Relaxed crystal structures

Co2RuAl (Fm-3m), relaxed in r2SCAN:
{"group": "Fm-3m", "cell": {"a": 5.825}, "sites": [["Co", "8c", 0.25, 0.25, 0.25], ["Ru", "4a", 0, 0, 0], ["Al", "4b", 0.5, 0.5, 0.5]]}

Co2RuGa (Fm-3m), relaxed in r2SCAN:
{"group": "Fm-3m", "cell": {"a": 5.837}, "sites": [["Co", "8c", 0.25, 0.25, 0.25], ["Ru", "4a", 0, 0, 0], ["Ga", "4b", 0.5, 0.5, 0.5]]}
